Relaxed structures: amorphous Nb58La18Ge13Ga11 oxide

A learned potential made each cell by melting and quenching, and DFT then relaxed it at 0 K.

A cell of the glass, with its volume free (Ga3Ge4La6Nb19O69), relaxed in r2SCAN+rVV10:
101
Lattice="11.2484 0 0 0 11.2484 0 0 0 11.2484" pbc="T T T"
O 5.339 4.844 0.085
O 1.44 9.295 0.21
O 3.514 7.156 0.272
Nb 3.293 9.218 0.35
O 9.226 0.257 0.454
O 7.223 1.988 0.625
Nb 5.609 2.984 0.644
O 8.228 5.003 0.613
Nb 10.814 10.317 0.911
La 5.889 6.933 1.06
O 3.663 10.913 1.088
Ga 2.501 1.09 1.397
O 0.779 0.255 1.485
O 10.379 8.544 1.496
Ga 0.036 6.961 1.568
O 4.397 2.142 1.669
Nb 8.347 1.24 1.987
O 1.677 7.121 2.347
O 3.923 8.693 2.316
O 6.314 4.115 2.423
Nb 8.678 4.835 2.441
O 9.007 2.922 2.542
O 10.392 5.571 2.456
O 7.862 6.807 2.54
O 9.616 10.988 2.619
O 4.455 6.122 2.866
O 6.985 0.682 3.014
O 2.622 1.098 3.239
O 6.35 9.007 3.241
La 4.737 11.039 3.385
Nb 3.111 7.434 3.51
Ge 5.062 4.593 3.577
O 0.755 3.277 3.752
O 3.568 3.755 3.807
Nb 7.739 8.131 3.902
O 0.316 9.909 4.16
O 8.526 5.009 4.339
Ge 10.024 10.68 4.301
Nb 2.219 2.538 4.46
O 2.667 9.13 4.582
O 1.683 6.683 4.845
O 8.774 9.521 4.784
O 9.788 0.966 5.051
O 5.73 4.923 5.118
La 11.013 5.096 5.082
O 10.451 7.478 5.111
O 4.163 7.277 5.266
O 4.111 1.518 5.388
Nb 0.758 8.482 5.418
O 7.263 7.27 5.45
O 5.039 10.317 5.696
O 1.449 1.299 5.865
O 7.761 3.218 6.058
O 1.958 3.769 6.132
Nb 7.455 5.182 6.062
Nb 3.876 8.939 6.268
Nb 8.948 1.911 6.527
O 10.583 3.048 6.555
O 8.975 5.864 6.846
O 11.071 9.468 6.772
O 8.062 0.13 6.877
La 2.979 5.797 6.938
O 2.073 8.179 6.938
Nb 4.236 0.776 7.03
La 9.01 8.303 7.123
O 0.507 5.834 7.218
O 3.011 10.508 7.23
Nb 0.974 2.365 7.324
O 5.87 1.631 7.617
O 6.346 5.454 7.587
O 4.64 7.978 7.741
O 2.978 1.813 8.115
Ge 6.923 0.326 8.222
O 0.021 1.078 8.423
O 8.92 2.117 8.372
O 5.459 10.589 8.416
O 4.033 4.501 8.742
O 7.339 8.829 8.701
La 1.257 9.685 8.741
O 1.342 3.658 8.813
O 10.682 7.839 8.898
Nb 0.067 6.126 8.982
O 2.083 6.469 9.19
Nb 5.765 4.951 9.333
Nb 5.612 8.733 9.285
O 9.866 5.097 9.415
O 7.92 0.227 9.642
O 7.146 3.744 9.649
O 3.486 9.366 9.739
Nb 9.699 0.995 9.818
Nb 2.871 3.007 9.831
O 5.933 6.792 9.837
O 10.779 10.582 10.209
O 4.747 2.514 10.272
Ga 8.804 4.015 10.387
O 9.881 2.561 10.778
Ge 2.337 6.068 10.899
O 2.162 1.764 10.971
O 2.669 4.389 11.172
O 0.574 6.253 11.174
O 5.522 8.992 11.183

A cell of the glass, with its volume free (Ga4Ge4La6Nb18O68), relaxed in r2SCAN+rVV10:
100
Lattice="11.3034 0 0 0 11.3034 0 0 0 11.3034" pbc="T T T"
Nb 7.559 6.501 0.04
La 3.363 10.223 0.003
O 3.13 7.896 0.161
O 7.699 2.445 0.341
O 5.751 7.238 0.363
La 11.148 4.995 0.614
Nb 3.941 6.35 0.553
O 1.053 9.299 0.59
O 9.408 6.542 0.653
O 10.187 10.882 0.822
Nb 5.908 3.124 0.852
O 4.59 4.376 1.014
Ge 8.515 10.39 0.972
O 5.12 1.4 1.29
O 2.257 5.425 1.363
O 8.028 8.75 1.511
O 5.302 9.775 1.571
Ga 6.143 8.062 2.13
O 7.406 6.527 2.161
O 7.841 0.091 2.346
Nb 5.907 0.049 2.358
O 2.721 10.557 2.439
O 0.365 3.734 2.501
O 4.582 6.928 2.524
Nb 0.884 9.475 2.506
O 6.612 3.501 2.614
Nb 9.211 7.272 2.63
O 10.422 8.747 2.599
O 2.634 2.259 2.698
Nb 2.308 4.077 2.786
O 10.396 5.87 3.044
O 0.385 11.161 3.387
Ga 2.089 0.702 3.48
O 1.721 8.219 3.479
O 9.036 3.102 3.674
O 3.885 4.569 3.791
O 6.183 8.746 3.884
O 5.253 0.213 3.985
Ge 4.658 6.11 4.103
La 9.687 0.806 4.258
Nb 7.332 4.026 4.261
Nb 10.683 4.181 4.309
O 1.488 4.655 4.417
O 8.59 7.583 4.355
O 6.276 5.601 4.568
O 11.276 2.503 4.94
La 3.83 9.638 4.87
O 8.501 10.266 5.047
O 8.782 5.033 5.072
O 2.517 0.603 5.246
O 3.889 7.178 5.224
O 6.507 2.839 5.442
Nb 7.378 8.916 5.38
La 1.522 6.853 5.729
O 11.016 5.13 5.942
O 1.751 9.262 5.988
O 10.658 7.722 6.182
O 5.868 9.717 6.291
O 8.937 1.439 6.431
La 1.905 2.675 6.36
Nb 9.329 6.537 6.353
O 7.799 7.635 6.755
O 11.021 11.056 6.847
Ge 6.231 2.548 7.151
O 2.461 4.835 7.234
O 3.598 10.304 7.338
Nb 1.505 10.494 7.364
O 6.373 0.86 7.554
O 4.486 2.714 7.566
Nb 9.422 0.388 7.81
O 8.283 10.227 7.942
O 1.947 0.991 7.993
O 9.534 5.756 8.003
Nb 5.321 10.603 7.958
O 7.188 3.626 8.111
O 2.27 7.343 8.068
O 0.203 2.957 8.201
Ga 10.665 4.51 8.659
Nb 2.434 5.753 8.814
O 1.235 9.705 9.041
O 8.615 1.579 9.162
O 5.873 9.382 9.165
Ge 4.256 2.148 9.263
O 10.834 0.51 9.383
O 4.373 0.405 9.492
Ga 7.834 9.319 9.53
O 0.728 5.43 9.621
Nb 1.032 1.882 9.773
O 2.762 2.883 9.767
O 7.779 7.494 9.841
Nb 7.936 3.109 9.887
O 9.844 9.275 9.957
O 9.478 4.148 10.09
O 3.891 5.689 10.071
O 5.648 2.731 10.17
Nb 11.237 10.245 10.527
O 1.58 0.393 10.872
O 7.557 10.611 10.861
O 6.996 4.774 11.01
O 0.299 2.888 11.051

A cell of the glass, with its volume free (Ga4Ge4La5Nb19O69), relaxed in r2SCAN+rVV10:
101
Lattice="11.6303 0 0 0 11.6303 0 0 0 11.6303" pbc="T T T"
Ge 8.616 1.516 0.08
Nb 2.248 0.308 0.214
O 10.333 5.949 0.224
O 11.495 9.077 0.261
O 5.095 3.346 0.494
O 6.728 7.777 0.468
O 2.271 9.638 0.483
O 8.903 9.616 0.825
Nb 10.074 7.682 0.88
Nb 4.174 9.496 0.95
O 6.112 10.192 1.129
La 5.529 1.05 1.218
O 3.075 1.548 1.493
La 1.846 3.618 1.517
O 8.054 1.011 1.636
Nb 7.345 8.923 1.841
O 1.182 11.471 1.783
O 8.685 7.397 2.044
O 4.239 7.978 2.017
Nb 0.654 9.538 2.13
O 11.405 7.667 2.275
O 3.966 10.738 2.32
O 3.124 4.646 3.147
O 10.954 10.231 3.061
O 10.287 2.629 3.165
O 0.217 4.802 3.318
O 8.125 10.207 3.335
O 1.459 2.389 3.408
O 1.868 9.143 3.513
La 9.582 0.497 3.553
O 5.18 1.324 3.573
O 6.539 8.429 3.58
Ga 4.832 7.762 3.745
La 2.804 0.496 3.756
Nb 11.56 3.2 4.313
O 9.156 7.894 4.565
O 4.615 6.265 4.709
La 10.914 6.419 4.723
O 7.816 1.441 4.758
Nb 3.033 5.279 4.825
O 1.837 6.859 4.928
O 4.012 8.883 5.028
Nb 8.126 9.271 4.982
Nb 6.12 1.005 5.148
O 11.429 1.296 5.255
Nb 1.863 8.763 5.482
O 1.558 4.144 5.609
O 1.636 10.724 5.588
O 10.504 4.135 5.732
O 9.576 10.444 5.694
O 4.419 11.454 5.717
O 6.787 10.79 5.751
O 0.03 8.545 6.043
O 6.731 8.319 6.216
Nb 5.156 9.84 6.275
Ge 0.855 0.508 6.406
O 5.615 2.294 6.366
O 3.972 4.271 6.398
O 8.959 6.105 6.542
O 2.266 1.495 6.638
O 6.306 5.753 6.869
Ga 2.448 3.291 6.996
Ga 9.351 4.401 7.155
Ge 7.59 7.018 7.193
O 2.642 8.407 7.172
Nb 5.926 3.994 7.269
O 8.981 8.474 7.348
Nb 10.392 9.594 7.254
O 7.737 3.544 7.353
O 11.557 11.347 7.644
O 4.847 9.754 8.04
O 2.061 3.71 8.705
O 4.786 7.112 8.838
O 11.578 8.952 8.794
O 9.608 10.589 8.832
O 9.995 4.591 8.901
Nb 3.472 8.449 8.935
O 11.304 2.043 9.035
O 7.422 6.996 8.958
O 5.451 3.694 9.063
O 2.529 10.086 9.429
Ga 10.89 0.32 9.478
Ge 0.954 2.963 9.793
O 2.07 7.664 9.977
O 7.087 9.444 10.003
Nb 6.115 7.46 10.261
Nb 1.015 9.265 10.252
Nb 8.775 9.778 10.445
O 9.523 8.106 10.536
O 0.633 11.28 10.591
Nb 9.933 4.454 10.734
O 4.589 8.713 10.729
O 9.394 0.183 10.839
Nb 6.207 3.898 10.819
O 0.344 4.158 10.946
O 5.7 5.747 10.92
O 1.854 2.022 11.006
O 7.092 2.042 10.95
O 8.052 4.531 10.995
O 3.985 11.44 11.401
O 9.881 2.724 11.587

A cell of the glass, with its volume free (Ga3Ge4La6Nb19O69), relaxed in r2SCAN+rVV10:
101
Lattice="11.2469 0 0 0 11.2469 0 0 0 11.2469" pbc="T T T"
O 2.949 6.06 0.044
O 9.285 8.725 0.25
O 0.104 10.611 0.38
O 5.849 2.194 0.56
O 8.501 3.454 0.628
Nb 1.557 4.575 0.649
O 10.665 5.511 0.603
Nb 4.772 6.404 0.598
Nb 0.635 1.179 0.662
Nb 10.648 7.467 0.804
O 0.275 3.071 0.982
O 6.225 7.655 0.984
O 3.003 3.529 1.104
Ga 6.712 3.863 1.118
O 8.387 11.071 1.286
O 5.183 4.942 1.701
O 3.916 7.705 1.767
O 0.725 8.138 1.766
O 1.953 1.041 1.879
O 5.34 10.694 1.95
Ga 5.941 1.161 2.124
O 1.289 5.393 2.268
O 10.656 0.972 2.449
O 9.386 6.917 2.427
Nb 5.388 8.91 2.417
La 9.778 4.402 2.592
Ga 3.892 3.732 2.742
O 7.455 4.075 2.835
Nb 9.12 0.173 3.202
O 7.484 1.273 3.19
O 5.254 2.529 3.243
O 7.055 8.65 3.238
O 9.58 9.58 3.432
La 2.127 7.206 3.529
Ge 8.695 8.068 3.545
Nb 1.183 1.732 3.668
O 2.582 2.791 3.747
O 3.623 5.174 3.921
O 11.063 3.054 3.967
O 4.365 8.871 3.984
O 1.913 11.208 4.162
Nb 6.853 3.031 4.544
O 9.483 0.844 4.854
O 0.275 6.321 4.88
O 8.69 3.441 5.068
O 8.606 7.411 5.172
O 5.857 4.449 5.375
O 2.073 8.929 5.423
O 0.74 1.481 5.664
O 3.283 6.832 5.729
O 6.619 1.729 5.776
Nb 4.073 4.985 5.79
O 7.696 9.98 5.835
Nb 10.206 2.46 5.863
O 5.796 7.871 5.9
Nb 1.726 10.767 5.942
Nb 3.991 8.612 5.991
O 3.253 3.483 6.322
O 11.185 10.154 6.386
Nb 7.521 8.334 6.491
O 3.675 10.491 6.485
O 11.17 3.959 6.645
Nb 0.253 5.913 6.646
O 9.594 1.696 7.388
O 1.85 5.469 7.465
O 0.623 7.767 7.546
La 7.542 0.492 7.554
O 1.77 0.535 7.723
O 4.451 5.606 7.724
Ge 10.72 9.091 7.7
O 10.045 5.989 7.918
O 3.973 8.381 7.926
O 9.048 8.63 7.851
O 7.13 6.678 8.012
O 6.312 9.525 8.031
La 1.805 3.059 8.149
O 6.135 3.55 8.24
Nb 5.98 5.399 8.714
O 5.215 0.716 8.936
Nb 4.652 10.065 8.885
O 11.067 10.133 9.134
La 2.413 7.035 9.155
Ge 1.396 10.972 9.235
O 9.87 3.702 9.437
O 3.792 3.027 9.531
O 7.545 1.923 9.597
O 2.675 9.846 9.551
Nb 10.213 5.555 9.744
O 8.269 10.497 9.693
Nb 5.5 2.506 9.784
O 1.061 4.741 9.95
O 5.193 6.759 9.976
La 7.322 8.26 10.019
O 1.495 1.237 10.164
O 0.09 7.292 10.236
O 8.649 6.235 10.349
Ge 8.903 2.624 10.397
O 5.221 9.525 10.46
O 6.106 4.448 10.559
O 9.998 1.303 10.791
Nb 9.436 10.643 11.088

A cell of the glass, with its volume free (Ga4Ge4La6Nb18O68), relaxed in r2SCAN+rVV10:
100
Lattice="11.439 0 0 0 11.439 0 0 0 11.439" pbc="T T T"
O 6.448 9.709 0.135
O 9.9 11.119 0.082
O 3.277 10.633 0.263
O 4.741 1.42 0.381
O 5.674 6.469 0.408
Nb 10.838 1.556 0.532
O 1.319 5.476 0.585
Nb 8.342 10.196 0.59
O 0.438 3.173 0.717
Nb 10.636 4.714 0.826
O 6.633 3.028 0.883
O 9.478 3.043 1.031
O 4.1 4.367 1.327
O 8.803 5.426 1.262
O 3.414 7.359 1.339
O 7.509 0.322 1.627
Nb 6.058 1.396 1.834
O 2.364 1.736 1.778
La 4.511 9.397 1.879
Nb 7.907 4.018 2.063
Nb 4.984 5.938 2.087
O 10.798 0.722 2.209
O 8.947 9.695 2.278
O 11.154 5.206 2.499
La 1.964 4.097 2.613
O 4.739 0.28 2.778
O 6.48 5.131 2.842
O 5.853 7.686 2.823
O 2.647 10.323 2.991
Nb 2.874 0.845 3.22
Ga 10.232 10.673 3.173
O 6.274 2.45 3.377
O 8.769 3.594 3.574
O 3.694 5.746 3.587
O 0.113 9.519 3.703
O 0.35 2.869 4.082
O 8.832 6.786 4.09
O 3.496 2.317 4.212
Nb 7.211 7.607 4.231
O 3.142 8.314 4.288
O 1.316 0.378 4.412
O 1.269 5.371 4.586
Nb 1.748 9.627 4.574
La 10.268 5 4.699
O 9.883 0.198 4.765
O 7.321 9.336 4.807
Ga 5.227 2.588 4.896
Nb 2.608 6.541 5.043
Nb 11.247 1.509 5.147
O 1.067 7.911 5.544
O 6.351 6.7 5.563
O 5.828 1.156 5.911
O 4.936 3.986 5.999
O 10.029 2.767 6.057
O 9.766 8.879 6.179
O 2.415 10.384 6.251
O 7.892 4.338 6.487
Ga 6.235 5.152 6.506
La 8.249 10.606 6.496
O 3.112 6.049 6.678
O 0.598 1.146 6.874
O 10.96 6.007 6.9
Nb 11.121 8.002 6.927
Ge 2.03 0.261 7.346
O 3.338 1.459 7.305
Ge 8.815 3.114 7.285
Nb 5.201 1.058 7.7
O 6.318 10.877 7.833
O 8.229 1.576 7.91
O 0.612 9.126 7.981
O 5.507 5.808 8.059
La 3.552 4.24 8.266
O 5.623 2.6 8.422
O 9.718 3.928 8.542
O 9.829 10.89 8.513
O 10.078 7.398 8.717
O 7.638 9.049 8.671
O 1.143 4.79 8.83
Nb 10.892 5.35 8.775
O 1.996 11.309 9.054
Ge 8.954 0.698 9.355
Ge 8.586 7.864 9.544
O 4.611 11.395 9.47
O 5.227 8.363 9.644
Nb 6.059 10.009 9.61
O 7.544 6.502 9.802
O 3.484 6.261 9.924
Nb 5.625 6.317 9.887
La 0.098 10.007 10.05
O 9.972 1.809 10.217
O 5.312 4.463 10.165
O 7.613 11.391 10.25
O 3.204 2.566 10.258
O 10.526 5.674 10.61
Nb 2.942 0.665 10.688
O 1.238 8.142 10.824
O 9.098 8.697 11.005
O 0.992 0.696 11.188
Ga 4.665 3.248 11.343
Nb 2.347 6.811 11.317

A cell of the glass, with its volume free (Ga3Ge5La5Nb18O67), relaxed in r2SCAN+rVV10:
98
Lattice="11.4635 0 0 0 11.4635 0 0 0 11.4635" pbc="T T T"
Nb 7.049 4.398 0.054
O 7.647 0.102 0.232
O 9.502 8.259 0.241
O 10.485 0.82 0.301
O 1.723 4.845 0.306
O 1.133 2.198 0.405
O 3.642 3.075 0.402
Ge 3.616 10.795 0.364
O 3.911 9.104 0.512
Nb 6.448 1.296 0.738
O 8.389 5.481 0.706
O 8.044 2.707 0.939
Nb 9.909 2.419 1.022
La 9.348 10.408 1.323
Ga 9.377 6.819 1.352
O 1.835 7.5 1.377
O 3.945 5.704 1.744
O 5.753 7.694 1.809
O 6.144 4.155 1.879
Nb 3.731 7.73 1.865
O 3.103 11.412 1.91
O 10.82 3.395 2.339
O 5.622 0.987 2.428
La 1.816 3.691 2.375
O 10.753 6.208 2.437
O 7.327 9.996 2.592
O 9.196 1.136 2.679
O 10.886 9.203 2.741
O 8.586 7.585 2.918
O 3.938 2.931 3.085
Nb 6.865 8.351 3.122
Nb 3.862 1.008 3.281
Nb 5.084 4.625 3.325
O 3.671 8.486 3.467
O 1.826 1.556 3.66
Ga 10.422 4.79 3.727
Nb 10.914 7.76 3.805
O 8.813 3.858 4.045
O 3.293 5.182 4.166
O 6.065 6.063 4.181
O 1.154 7.292 4.223
Nb 9.003 2.05 4.304
O 0.687 4.561 4.409
O 5.737 3.472 4.708
O 4.096 0.016 4.765
O 9.983 6.212 4.934
O 6.174 8.552 4.909
O 0.401 10.983 4.954
Ge 0.843 1.226 5.064
O 10.681 1.956 5.137
O 7.521 1.61 5.288
Nb 1.966 5.778 5.37
O 10.478 8.616 5.594
La 4.004 9.327 5.902
Nb 6.49 6.8 6.039
O 3.06 7.16 6.088
Ge 11.189 10.068 6.292
Nb 6.566 3.121 6.363
O 1.635 1.72 6.505
O 8.168 7.179 6.524
O 0.493 6.38 6.728
O 6.192 5.034 6.777
O 2.376 4.613 6.923
Nb 10.158 6.671 6.853
O 8.353 3.186 7.137
O 5.407 7.7 7.231
O 1.132 9.725 7.243
O 9.947 10.93 7.189
O 5.481 2.26 7.471
Ga 1.453 3.165 7.578
O 9.713 5.241 7.929
O 3.421 11.32 7.948
La 3.728 6.356 8.247
O 10.202 8.01 8.288
O 11.288 3.22 8.487
O 3.219 8.736 8.569
Nb 9.329 3.467 8.699
Nb 2.223 10.222 8.793
Ge 10.074 11.43 8.876
O 9.276 1.499 9.085
O 0.328 0.328 9.218
O 2.026 2.485 9.263
La 4.232 1.771 9.447
O 3.976 4.273 9.434
O 8.012 4.136 9.829
Nb 10.621 8.412 10.047
O 9.635 10.164 10.006
O 0.79 9.15 10.078
Nb 0.429 2.047 10.247
O 2.914 6.59 10.444
O 2.581 11.227 10.503
O 11.316 6.678 10.731
O 10.367 3.274 10.807
O 6.083 2.637 10.87
O 5.641 5.476 11.043
Nb 3.746 4.737 11.225
O 5.007 0.285 11.293
Ge 1.433 6.552 11.427
